Relaxed structures: P213 RhSi(110) on Pnma SrSnO3(001)

3 cells of RhSi(110) on 2 of SrSnO3(001), with [1-11] along [010]; the film is strained by −0.2% and −0.3% in the plane and +0.4% along its normal. The learned potential PET-MAD placed the film on the substrate, for up to three pairs of terminations. DFT then relaxed up to 6 Å on each side of the interface, with the rest of the substrate held and the rest of the film rigid, and the same atoms of each slab alone.

The interface (84 O, 48 Rh, 48 Si, 28 Sn and 28 Sr atoms), relaxed in r2SCAN+rVV10:
236
Lattice="0 8.081 0 -11.4378 0 0 0 0 48" pbc="T T F"
O -7.561 4.15 7.398
O -1.842 4.15 7.398
O -9.697 7.946 7.5
O -3.978 7.946 7.5
O -11.271 2.074 8.163
O -5.552 2.074 8.163
Sr -8.669 2.086 8.296
Sr -2.95 2.086 8.296
Sr -8.581 6.077 8.491
Sr -2.862 6.077 8.491
Sn -11.273 0.056 8.627
Sn -5.554 0.056 8.627
Sn -5.998 4.011 8.588
Sn -0.28 4.011 8.588
O -5.838 6.061 8.834
O -0.119 6.061 8.834
O -7.366 0.272 9.608
O -1.647 0.272 9.608
O -10.065 3.887 9.898
O -4.346 3.887 9.898
O -7.216 3.526 10.073
O -1.497 3.526 10.073
O -10.29 0.187 10.37
O -4.571 0.187 10.37
O -8.582 6.059 11.018
O -2.863 6.059 11.018
Sn -8.557 0.006 11.402
Sn -2.838 0.006 11.402
Sr -5.785 2.052 11.435
Sr -0.066 2.052 11.435
Sn -8.589 4.03 11.416
Sn -2.87 4.03 11.416
Sr -11.296 6.07 11.444
Sr -5.577 6.07 11.444
O -8.626 2.007 11.827
O -2.907 2.007 11.827
O -6.963 4.323 12.662
O -1.244 4.323 12.662
O -6.963 7.799 12.662
O -1.244 7.799 12.662
O -9.822 4.323 13.037
O -4.103 4.323 13.037
O -9.822 7.799 13.037
O -4.103 7.799 13.037
O -11.367 2.02 13.898
O -5.648 2.02 13.898
Sr -8.431 6.061 14.25
Sr -2.712 6.061 14.25
Sn -5.719 0 14.279
Sn 0 0 14.279
Sr -8.726 2.02 14.308
Sr -3.007 2.02 14.308
Sn -5.719 4.04 14.279
Sn 0 4.04 14.279
O -5.79 6.061 14.659
O -0.071 6.061 14.659
O -7.334 0.282 15.521
O -1.615 0.282 15.521
O -7.334 3.758 15.521
O -1.615 3.758 15.521
O -10.194 0.282 15.896
O -4.475 0.282 15.896
O -10.194 3.758 15.896
O -4.475 3.758 15.896
O -8.649 6.061 16.757
O -2.93 6.061 16.757
Sn -8.578 0 17.138
Sn -2.86 0 17.138
Sr -5.867 2.02 17.109
Sr -0.148 2.02 17.109
Sn -8.578 4.04 17.138
Sn -2.86 4.04 17.138
Sr -11.29 6.061 17.167
Sr -5.571 6.061 17.167
O -8.508 2.02 17.518
O -2.789 2.02 17.518
O -6.963 4.323 18.38
O -1.244 4.323 18.38
O -6.963 7.799 18.38
O -1.244 7.799 18.38
O -9.822 4.323 18.755
O -4.103 4.323 18.755
O -9.822 7.799 18.755
O -4.103 7.799 18.755
O -11.367 2.02 19.616
O -5.648 2.02 19.616
Sn -5.719 0 19.997
Sn 0 0 19.997
Sr -8.726 2.02 20.026
Sr -3.007 2.02 20.026
Sn -5.719 4.04 19.997
Sn 0 4.04 19.997
Sr -8.431 6.061 19.968
Sr -2.712 6.061 19.968
O -5.79 6.061 20.377
O -0.071 6.061 20.377
O -7.334 0.282 21.239
O -1.615 0.282 21.239
O -7.334 3.758 21.239
O -1.615 3.758 21.239
O -10.152 0.271 21.557
O -4.478 0.258 21.608
O -4.493 3.744 21.599
O -10.206 3.76 21.611
O -8.606 6.043 22.438
O -3.001 6.063 22.475
Sr -0.143 1.953 22.701
Sr -5.876 1.966 22.772
Sn -2.897 4.073 22.816
Sn -8.619 4.061 22.86
Sr -11.335 6.07 22.92
Sr -5.637 6.129 22.876
Sn -8.56 8.058 22.852
Sn -2.854 8.075 22.872
O -2.808 2.046 23.087
O -8.513 2.043 23.175
O -1.291 7.702 24.145
O -7.102 4.486 24.223
O -6.962 7.774 24.218
O -1.485 4.323 24.315
O -9.874 7.729 24.327
O -4.25 4.34 24.406
O -10 4.415 24.465
O -4.179 7.989 24.472
O -11.405 1.971 25.05
O -6.24 2.092 25.256
Sr -2.79 2.206 25.453
Sr -8.762 1.981 25.588
Sr -8.496 6.14 25.628
Sn -5.77 3.954 25.668
Sr -2.866 6.213 25.663
Sn -0.063 3.87 25.801
Sn -11.321 0.054 25.916
Sn -5.739 0.239 25.967
O -5.78 5.817 26.454
O -0.552 5.931 26.494
O -1.855 0.425 26.61
O -7.798 0.138 26.832
O -4.365 3.256 26.976
O -8.444 4.074 27.003
Si -2.376 0.447 28.117
Si -5.841 6.177 28.144
Si -9.481 3.658 28.205
Si -0.518 5.655 28.192
Rh -0.316 3.358 28.382
Si -8.096 0.067 28.476
Rh -4.577 0.116 28.464
Si -4.437 2.771 28.583
Rh -8.067 5.683 28.846
Rh -10.453 7.152 29.26
Rh -2.797 4.357 29.439
Rh -6.599 1.772 29.456
Rh -9.448 1.788 29.577
Rh -1.854 7.012 29.647
Rh -5.664 4.498 29.723
Si -0.201 0.98 30.1
Rh -2.528 1.675 30.057
Si -4.037 6.296 30.216
Si -7.826 3.635 30.294
Rh -10.125 4.497 30.355
Rh -6.35 7.202 30.354
Si -4.861 0.982 30.843
Si -1.007 3.61 30.755
Si -8.771 6.45 30.922
Si -7.808 1.028 31.346
Si -0.128 6.391 31.302
Si -3.966 3.724 31.357
Si -2.395 0.009 31.919
Rh -10.045 0.236 31.931
Si -10.062 2.696 31.95
Rh -6.217 2.936 32.011
Si -6.229 5.422 32.014
Rh -2.391 5.617 31.996
Rh -0.905 1.843 32.54
Rh -8.518 4.543 32.632
Rh -4.674 7.255 32.616
Rh -3.723 1.858 32.884
Rh -11.352 4.538 32.932
Rh -7.555 7.244 32.959
Si -5.962 1.018 33.598
Rh -8.322 1.862 33.597
Si -2.149 3.711 33.598
Rh -4.509 4.556 33.597
Si -9.774 6.405 33.598
Rh -0.697 7.25 33.597
Si -10.611 1.024 34.205
Si -6.798 3.718 34.205
Si -2.986 6.412 34.205
Si -2.033 1.025 34.649
Si -9.658 3.719 34.649
Si -5.846 6.413 34.649
Si -8.116 0.03 35.254
Rh -4.298 0.213 35.254
Si -4.303 2.723 35.254
Rh -0.485 2.906 35.254
Si -0.491 5.417 35.254
Rh -8.111 5.6 35.254
Rh -6.578 1.847 35.86
Rh -2.765 4.541 35.86
Rh -10.39 7.234 35.86
Rh -9.439 1.853 36.234
Rh -5.626 4.547 36.234
Rh -1.814 7.24 36.234
Si -0.264 1.021 36.893
Rh -2.582 1.851 36.886
Si -7.89 3.715 36.893
Rh -10.207 4.545 36.886
Si -4.077 6.408 36.893
Rh -6.395 7.238 36.886
Si -4.903 0.992 37.507
Si -1.09 3.685 37.507
Si -8.716 6.379 37.507
Si -7.795 1.019 37.927
Si -3.983 3.712 37.927
Si -0.17 6.406 37.927
Rh -10.077 0.251 38.443
Rh -6.264 2.945 38.443
Rh -2.452 5.639 38.443
Si -2.433 0.068 38.726
Si -10.058 2.761 38.726
Si -6.246 5.455 38.726
Rh -0.886 1.837 39.266
Rh -8.511 4.53 39.266
Rh -4.698 7.224 39.266
Rh -3.849 1.846 39.457
Rh -0.036 4.54 39.457
Rh -7.661 7.234 39.457
Si -6.026 0.959 40.059
Rh -8.267 1.836 40.14
Si -2.213 3.653 40.059
Rh -4.455 4.529 40.14
Si -9.838 6.346 40.059
Rh -0.642 7.223 40.14
Si -10.542 0.979 40.666
Si -6.729 3.673 40.666
Si -2.917 6.366 40.666

The strained slab of P213 RhSi(110) alone (48 Rh and 48 Si atoms), relaxed in r2SCAN+rVV10:
96
Lattice="0 8.081 0 -11.4378 0 0 0 0 25.6" pbc="T T F"
Si -2.072 1.094 6.516
Si -9.697 3.787 6.516
Si -5.884 6.481 6.516
Rh -4.31 0.228 7.064
Si -4.396 2.653 7.113
Rh -0.497 2.921 7.063
Si -0.584 5.347 7.113
Rh -8.123 5.615 7.063
Si -8.209 8.04 7.113
Rh -6.628 1.703 7.758
Rh -2.815 4.397 7.758
Rh -10.441 7.091 7.758
Rh -9.476 1.814 7.949
Rh -5.664 4.507 7.949
Rh -1.851 7.201 7.949
Si -0.203 0.941 8.511
Si -7.829 3.635 8.511
Si -4.016 6.328 8.512
Rh -2.575 1.766 8.752
Rh -10.2 4.46 8.752
Rh -6.387 7.154 8.752
Si -4.907 0.974 9.272
Si -1.095 3.667 9.272
Si -8.72 6.361 9.272
Si -7.801 1.011 9.705
Si -3.989 3.704 9.705
Si -0.176 6.398 9.705
Rh -10.026 0.207 10.331
Si -10.043 2.669 10.333
Rh -6.213 2.901 10.331
Si -6.23 5.363 10.333
Rh -2.4 5.594 10.331
Si -2.417 8.056 10.333
Rh -0.88 1.826 10.977
Rh -8.505 4.52 10.977
Rh -4.692 7.213 10.977
Rh -3.74 1.833 11.343
Rh -11.365 4.526 11.343
Rh -7.552 7.22 11.343
Si -5.967 0.991 11.973
Rh -8.327 1.835 11.972
Si -2.155 3.684 11.973
Rh -4.515 4.529 11.972
Si -9.78 6.378 11.973
Rh -0.702 7.223 11.972
Si -10.616 0.997 12.58
Si -6.804 3.691 12.58
Si -2.991 6.384 12.58
Si -2.038 0.998 13.024
Si -9.664 3.692 13.024
Si -5.851 6.386 13.024
Si -8.121 0.003 13.629
Rh -4.303 0.186 13.63
Si -4.309 2.696 13.629
Rh -0.491 2.879 13.63
Si -0.496 5.39 13.629
Rh -8.116 5.573 13.63
Rh -6.583 1.82 14.235
Rh -2.771 4.513 14.235
Rh -10.396 7.207 14.235
Rh -9.444 1.826 14.61
Rh -5.632 4.52 14.61
Rh -1.819 7.213 14.61
Si -0.27 0.994 15.268
Rh -2.587 1.824 15.261
Si -7.895 3.688 15.268
Rh -10.213 4.517 15.261
Si -4.082 6.381 15.268
Rh -6.4 7.211 15.261
Si -4.909 0.965 15.882
Si -1.096 3.658 15.882
Si -8.721 6.352 15.882
Si -7.801 0.992 16.302
Si -3.988 3.685 16.302
Si -0.176 6.379 16.302
Rh -10.082 0.224 16.819
Rh -6.27 2.918 16.819
Rh -2.457 5.612 16.819
Si -2.438 0.041 17.101
Si -10.064 2.734 17.101
Si -6.251 5.428 17.101
Rh -0.891 1.809 17.641
Rh -8.516 4.503 17.641
Rh -4.704 7.197 17.641
Rh -3.854 1.819 17.832
Rh -0.042 4.513 17.832
Rh -7.667 7.207 17.832
Si -6.031 0.932 18.434
Si -2.219 3.626 18.434
Si -9.844 6.319 18.434
Rh -8.273 1.809 18.515
Rh -4.46 4.502 18.515
Rh -0.647 7.196 18.515
Si -10.547 0.952 19.041
Si -6.735 3.646 19.041
Si -2.922 6.339 19.041

The interface (84 O, 48 Rh, 48 Si, 28 Sn and 28 Sr atoms), relaxed in r2SCAN+rVV10:
236
Lattice="0 8.081 0 -11.4378 0 0 0 0 48" pbc="T T F"
O -9.718 4.113 7.434
O -3.999 4.113 7.434
O -9.718 8.008 7.435
O -3.999 8.008 7.435
O -6.046 2.02 8.012
O -0.328 2.02 8.012
Sr -8.609 2.022 8.151
Sr -2.89 2.022 8.151
Sr -8.573 6.062 8.354
Sr -2.854 6.062 8.354
Sn -11.333 0.051 8.519
Sn -5.614 0.051 8.519
Sn -11.334 3.989 8.518
Sn -5.615 3.989 8.518
O -6.011 6.061 8.61
O -0.292 6.061 8.61
O -7.394 0.218 9.572
O -1.675 0.218 9.572
O -7.393 3.822 9.573
O -1.674 3.822 9.573
O -10.315 0.256 10.241
O -4.596 0.256 10.241
O -10.315 3.783 10.24
O -4.596 3.783 10.24
O -8.7 6.06 10.886
O -2.981 6.06 10.886
Sn -8.58 -0.001 11.28
Sn -2.861 -0.001 11.28
Sr -5.917 2.021 11.334
Sr -0.198 2.021 11.334
Sn -8.58 4.04 11.28
Sn -2.862 4.04 11.28
Sr -11.305 6.061 11.331
Sr -5.585 6.061 11.331
O -8.462 2.02 11.668
O -2.743 2.02 11.668
O -6.963 4.323 12.538
O -1.244 4.323 12.538
O -6.963 7.799 12.538
O -1.244 7.799 12.538
O -9.822 4.323 12.913
O -4.103 4.323 12.913
O -9.822 7.799 12.913
O -4.103 7.799 12.913
O -11.367 2.02 13.775
O -5.648 2.02 13.775
Sr -8.431 6.061 14.126
Sr -2.712 6.061 14.126
Sn -5.719 0 14.155
Sn 0 0 14.155
Sr -8.726 2.02 14.184
Sr -3.007 2.02 14.184
Sn -5.719 4.04 14.155
Sn 0 4.04 14.155
O -5.79 6.061 14.536
O -0.071 6.061 14.536
O -7.334 0.282 15.398
O -1.615 0.282 15.398
O -7.334 3.758 15.398
O -1.615 3.758 15.398
O -10.194 0.282 15.772
O -4.475 0.282 15.772
O -10.194 3.758 15.772
O -4.475 3.758 15.772
O -8.649 6.061 16.634
O -2.93 6.061 16.634
Sn -8.578 0 17.014
Sn -2.86 0 17.014
Sr -5.867 2.02 16.985
Sr -0.148 2.02 16.985
Sn -8.578 4.04 17.014
Sn -2.86 4.04 17.014
Sr -11.29 6.061 17.044
Sr -5.571 6.061 17.044
O -8.508 2.02 17.395
O -2.789 2.02 17.395
O -6.963 4.323 18.257
O -1.244 4.323 18.257
O -6.963 7.799 18.257
O -1.244 7.799 18.257
O -9.822 4.323 18.631
O -4.103 4.323 18.631
O -9.822 7.799 18.631
O -4.103 7.799 18.631
O -11.367 2.02 19.493
O -5.648 2.02 19.493
Sr -8.431 6.061 19.845
Sr -2.712 6.061 19.845
Sn -5.719 0 19.874
Sn 0 0 19.874
Sr -8.726 2.02 19.903
Sr -3.007 2.02 19.903
Sn -5.719 4.04 19.874
Sn 0 4.04 19.874
O -5.79 6.061 20.254
O -0.071 6.061 20.254
O -7.334 0.282 21.116
O -1.615 0.282 21.116
O -7.334 3.758 21.116
O -1.615 3.758 21.116
O -4.496 0.211 21.497
O -10.206 0.258 21.521
O -10.165 3.737 21.451
O -4.509 3.834 21.503
O -8.576 6.054 22.368
O -2.799 6.069 22.363
Sr -5.851 2.022 22.561
Sr -0.177 2.042 22.687
Sn -8.584 4.05 22.727
Sn -2.883 4.061 22.722
Sn -8.579 8.063 22.736
Sn -2.856 8.076 22.714
Sr -5.608 6.009 22.763
Sr -11.371 6.059 22.845
O -2.899 2.021 22.945
O -8.43 2.016 23.037
O -1.289 4.087 23.951
O -6.973 7.73 24.02
O -1.28 8.01 24.044
O -9.913 4.297 24.223
O -7.077 4.277 24.28
O -4.148 4.497 24.342
O -4.112 7.662 24.322
O -9.744 7.884 24.433
O -5.149 2.005 24.906
O -11.415 2.058 25.286
Sn -5.683 0.164 25.45
Sr -8.89 2.102 25.402
Sr -2.703 2.058 25.39
O -0.198 6.019 25.514
Sn -0.046 4.056 25.624
Sr -2.711 6.172 25.598
Sn -5.573 3.856 25.714
Sr -8.533 5.969 25.707
Sn -11.415 8.07 25.734
O -5.75 6.501 26.472
O -7.049 1.129 26.57
O -1.926 4.002 26.661
O -1.81 0.328 26.83
O -9.742 3.938 26.793
Si -6.919 1.681 28.133
Si -2.801 4.214 28.099
Si -5.625 6.247 28.215
Si -10.646 7.262 28.213
Rh -5.308 3.779 28.291
Si -9.455 3.576 28.421
Si -1.766 0.684 28.492
Rh -9.22 1.113 28.737
Rh -1.569 6.29 28.752
Rh -4.013 7.769 29.243
Rh -0.186 2.484 29.306
Rh -7.744 5.173 29.26
Rh -2.997 2.437 29.543
Rh -10.563 5.309 29.583
Rh -6.8 7.928 29.563
Si -5.135 1.657 30.09
Si -1.293 4.394 30.193
Rh -3.693 5.12 30.204
Si -8.931 7.081 30.169
Rh -7.375 2.556 30.25
Rh -11.351 7.972 30.316
Si -5.968 4.444 30.712
Si -2.278 7.101 30.834
Si -9.869 1.785 30.865
Si -5.095 7.111 31.25
Si -1.313 1.755 31.28
Si -8.872 4.468 31.259
Si -7.332 0.755 31.89
Rh -3.534 0.919 31.886
Si -3.562 3.418 31.895
Rh -11.131 3.668 31.896
Si -11.16 6.146 31.921
Rh -7.312 6.333 31.902
Rh -2.009 5.262 32.508
Rh -9.61 7.973 32.527
Rh -5.801 2.583 32.561
Rh -8.656 2.59 32.879
Rh -4.845 5.28 32.886
Rh -1.033 7.962 32.909
Si -10.895 1.741 33.532
Rh -1.817 2.586 33.531
Si -7.082 4.435 33.532
Rh -9.442 5.28 33.531
Si -3.27 7.129 33.532
Rh -5.63 7.973 33.531
Si -4.106 1.748 34.139
Si -0.293 4.441 34.139
Si -7.919 7.135 34.139
Si -6.966 1.749 34.583
Si -3.154 4.442 34.583
Si -10.779 7.136 34.583
Si -1.611 0.753 35.188
Rh -9.231 0.936 35.188
Si -9.236 3.447 35.188
Rh -5.418 3.63 35.188
Si -5.424 6.14 35.188
Rh -1.606 6.324 35.188
Rh -0.073 2.571 35.794
Rh -7.698 5.264 35.794
Rh -3.886 7.958 35.794
Rh -2.934 2.577 36.169
Rh -10.559 5.27 36.169
Rh -6.747 7.964 36.169
Si -5.198 1.744 36.827
Rh -7.515 2.574 36.82
Si -1.385 4.438 36.827
Rh -3.703 5.268 36.82
Si -9.01 7.132 36.827
Rh -11.328 7.962 36.82
Si -9.836 1.715 37.441
Si -6.024 4.409 37.441
Si -2.211 7.102 37.441
Si -1.291 1.742 37.861
Si -8.916 4.436 37.861
Si -5.103 7.13 37.861
Rh -3.572 0.975 38.377
Rh -11.197 3.669 38.377
Rh -7.385 6.362 38.377
Si -7.366 0.791 38.66
Si -3.554 3.485 38.66
Si -11.179 6.179 38.66
Rh -5.819 2.56 39.2
Rh -2.006 5.254 39.2
Rh -9.632 7.947 39.2
Rh -8.782 2.57 39.391
Rh -4.969 5.263 39.391
Rh -1.157 7.957 39.391
Si -10.959 1.683 39.993
Si -7.146 4.376 39.993
Si -3.334 7.07 39.993
Rh -1.763 2.559 40.074
Rh -9.388 5.253 40.074
Rh -5.575 7.947 40.074
Si -4.037 1.702 40.6
Si -0.225 4.396 40.6
Si -7.85 7.09 40.6
